Relaxed crystal structures

Ba2Ca3Si7 (P-62m), relaxed in r2SCAN:
{"group": "P-62m", "cell": {"a": 9.172, "c": 4.07}, "sites": [["Ba", "2c", "1/3", "2/3", 0], ["Ca", "3g", 0.2509, 0, 0.5], ["Si", "1a", 0, 0, 0], ["Si", "3f", 0.7406, 0, 0], ["Si", "3g", 0.5965, 0, 0.5]]}

CaAu2Si2 (I4/mmm), relaxed in r2SCAN:
{"group": "I4/mmm", "cell": {"a": 4.339, "c": 10.019}, "sites": [["Ca", "2a", 0, 0, 0], ["Au", "4d", 0, 0.5, 0.25], ["Si", "4e", 0, 0, 0.3846]]}

CaZn2Si2 (I4/mmm), relaxed in r2SCAN:
{"group": "I4/mmm", "cell": {"a": 4.208, "c": 10.102}, "sites": [["Ca", "2a", 0, 0, 0], ["Zn", "4d", 0, 0.5, 0.25], ["Si", "4e", 0, 0, 0.3842]]}

CaBeSi (P63/mmc), relaxed in r2SCAN:
{"group": "P6_3/mmc", "cell": {"a": 3.954, "c": 8.417}, "sites": [["Ca", "2a", 0, 0, 0], ["Be", "2c", "1/3", "2/3", 0.25], ["Si", "2d", "1/3", "2/3", 0.75]]}

CaAu6Si2 (I4/mmm), relaxed in r2SCAN:
{"group": "I4/mmm", "cell": {"a": 4.384, "c": 17.162}, "sites": [["Ca", "2a", 0, 0, 0], ["Au", "8g", 0, 0.5, 0.1358], ["Au", "4e", 0, 0, 0.2511], ["Si", "4e", 0, 0, 0.4317]]}

CaAu5Si (P4/mmm), relaxed in r2SCAN:
{"group": "P4/mmm", "cell": {"a": 4.304, "c": 7.13}, "sites": [["Ca", "1c", 0.5, 0.5, 0], ["Au", "1a", 0, 0, 0], ["Au", "4i", 0, 0.5, 0.2981], ["Si", "1b", 0, 0, 0.5]]}

CaAu7Si2 (Cmmm), relaxed in r2SCAN:
{"group": "Cmmm", "cell": {"a": 4.353, "b": 38.277, "c": 4.373}, "sites": [["Au", "2a", 0, 0, 0], ["Au", "2c", 0.5, 0, 0.5], ["Au", "4j", 0, 0.0515, 0.5], ["Au", "4i", 0, 0.4486, 0], ["Si", "4i", 0, 0.0821, 0], ["Si", "4i", 0, 0.1432, 0], ["Ca", "4j", 0, 0.3869, 0.5], ["Au", "4j", 0, 0.1736, 0.5], ["Au", "4i", 0, 0.3256, 0], ["Au", "4i", 0, 0.2255, 0], ["Au", "4j", 0, 0.2742, 0.5]]}
